Relaxed surfaces of Sc3NZr (R-3m)

Miller indices refer to the conventional cell with roughly a = 3.2 Å, c = 63.9 Å. A slab's termination, or an adsorbate's site, needn't be the most stable one. Unless it was free, the lattice is the bulk crystal's, which may come from another functional.

A (0001) slab (2 N, 6 Sc and 2 Zr atoms), relaxed in r2SCAN:
10
Lattice="3.2351 0 0 -1.6175 2.8017 0 0 0 33.2778" pbc="T T F"
Sc 0 0 7.518
N 0 1.868 8.656
Sc 1.618 0.934 9.953
Sc 0 0 12.737
Zr 1.618 0.934 15.372
Zr 0 0 17.907
Sc 1.618 0.934 20.54
Sc 0 0 23.325
N 0 1.868 24.623
Sc 1.618 0.934 25.76

A (1 0 -1 25) slab (12 N, 36 Sc and 12 Zr atoms, net moment 2.2 μB), relaxed in r2SCAN with the first 36 atoms held:
60
Lattice="3.2351 0 0 -1.6175 31.5521 0 0 0 31.0375" pbc="T T F"
Sc 0 14.408 11.818
Zr 0 6.613 12.063
Sc 1.618 30.546 12.114
Sc 1.618 19.505 13.154
Zr 1.618 4.212 13.316
Sc 1.618 11.822 13.275
N 0 18.035 13.381
Sc 0 27.969 13.56
Sc 1.618 16.481 13.703
Zr 1.618 8.686 13.948
N 1.618 26.408 13.89
Sc 1.618 1.067 13.999
Sc 0 24.941 14.115
Sc 0 21.578 15.038
Zr 0 6.285 15.2
Sc 0 13.895 15.16
N 1.618 20.109 15.266
Sc 1.618 30.043 15.445
Sc 0 18.554 15.587
Zr 0 10.759 15.833
N 0 28.481 15.774
Sc 0 3.14 15.883
Sc 1.618 27.014 15.999
Sc 1.618 23.651 16.923
Sc 1.618 15.968 17.044
Zr 1.618 8.358 17.085
N 0 22.182 17.15
Sc 1.618 0.564 17.329
Sc 1.618 20.628 17.472
Zr 1.618 12.832 17.717
N 1.618 30.554 17.659
Sc 1.618 5.213 17.768
Sc 0 29.088 17.884
Sc 0 18.041 18.929
Zr 0 10.432 18.969
Sc 0 2.637 19.214
Sc 0 13.211 7.611
N 1.618 11.78 7.827
Sc 0 10.336 8.181
Sc 1.618 15.337 9.38
Sc 1.618 7.621 9.463
N 0 13.883 9.63
Sc 1.618 12.308 10.025
Zr 1.618 4.612 10.274
Sc 0 9.705 11.345
Sc 0 17.427 11.274
Zr 0 2.205 11.544
N 1.618 15.968 11.486
Zr 0 14.832 19.498
N 1.618 1.082 19.551
Sc 0 7.34 19.688
Sc 1.618 31.174 19.762
Zr 1.618 12.43 20.764
Sc 1.618 4.742 21.007
N 0 3.167 21.406
Sc 1.618 9.423 21.568
Sc 1.618 1.716 21.652
Sc 0 6.714 22.854
N 1.618 5.271 23.208
Sc 0 3.841 23.424

A (1 0 -1 13) slab (10 N, 30 Sc and 10 Zr atoms, net moment 2.4 μB), relaxed in r2SCAN:
50
Lattice="3.2351 0 0 -1.6175 24.4507 0 0 0 25.7022" pbc="T T F"
Sc 0 3.083 7.655
N 1.618 4.548 7.785
Sc 1.618 15.382 7.928
Zr 0 21.344 7.856
Sc 1.618 0.037 8.001
Sc 0 6.01 8.011
Sc 0 9.502 8.167
N 1.618 10.891 8.344
Zr 1.618 18.657 8.315
Sc 0 12.486 8.499
Sc 1.618 4.357 10.03
Zr 1.618 22.705 10.129
N 0 5.948 10.159
Sc 0 16.841 10.273
Sc 1.618 7.412 10.373
Sc 0 1.417 10.453
Sc 1.618 10.863 10.536
Zr 0 20.003 10.643
N 0 12.346 10.721
Sc 1.618 13.912 10.856
Sc 0 5.771 12.42
N 1.618 7.342 12.581
Zr 0 24.108 12.6
Sc 0 8.798 12.805
Sc 1.618 18.235 12.752
Sc 1.618 2.827 12.938
Sc 0 12.285 12.907
N 1.618 13.737 13.144
Zr 1.618 21.418 13.09
Sc 0 15.313 13.293
Sc 1.618 7.178 14.866
Zr 0 1.068 15.038
N 0 8.743 14.993
Sc 1.618 10.222 15.174
Sc 0 19.645 15.234
Sc 1.618 13.668 15.343
Sc 0 4.209 15.423
N 0 15.133 15.554
Zr 0 22.825 15.565
Sc 1.618 16.736 15.679
Sc 0 8.6 17.21
Zr 1.618 2.364 17.399
N 1.618 10.207 17.363
Sc 0 11.587 17.555
Sc 0 15.077 17.702
Sc 1.618 21.02 17.674
Sc 1.618 5.686 17.758
N 1.618 16.529 17.92
Zr 1.618 24.165 17.85
Sc 0 18.008 18.051

A (1 0 -1 10) slab (8 N, 24 Sc and 8 Zr atoms, net moment 1.8 μB), relaxed in r2SCAN with the first 14 atoms held:
40
Lattice="3.2351 0 0 0 23.1874 0 0 0 25.047" pbc="T T F"
Sc 1.618 12.436 10.791
Sc 1.618 15.884 11.314
N 0 17.316 11.705
Sc 0 21.818 11.764
Sc 1.618 18.876 12.038
Zr 1.618 4.485 12.249
Zr 0 1.782 12.418
Sc 0 10.579 12.629
Sc 1.618 7.623 12.909
N 1.618 12.129 12.967
Sc 0 13.564 13.356
Sc 0 17.013 13.879
N 1.618 18.444 14.269
Sc 1.618 22.947 14.329
Sc 0 8.383 7.661
Sc 1.618 5.316 7.799
N 1.618 9.836 7.914
Sc 0 11.274 8.288
Sc 0 14.785 8.826
N 1.618 16.148 9.153
Sc 1.618 20.652 9.263
Sc 0 17.719 9.506
Zr 0 3.442 9.793
Zr 1.618 0.651 9.918
Sc 1.618 9.431 10.124
Sc 0 6.481 10.298
N 0 11.004 10.415
Sc 0 20.019 14.55
Zr 0 5.639 14.816
Zr 1.618 2.9 15.039
Sc 1.618 11.76 15.172
Sc 0 8.743 15.504
N 0 13.296 15.526
Sc 1.618 14.671 15.842
Sc 1.618 18.152 16.387
N 0 19.58 16.754
Sc 0 0.861 16.905
Sc 1.618 21.038 17.025
Zr 1.618 6.512 17.249
Zr 0 3.96 17.478
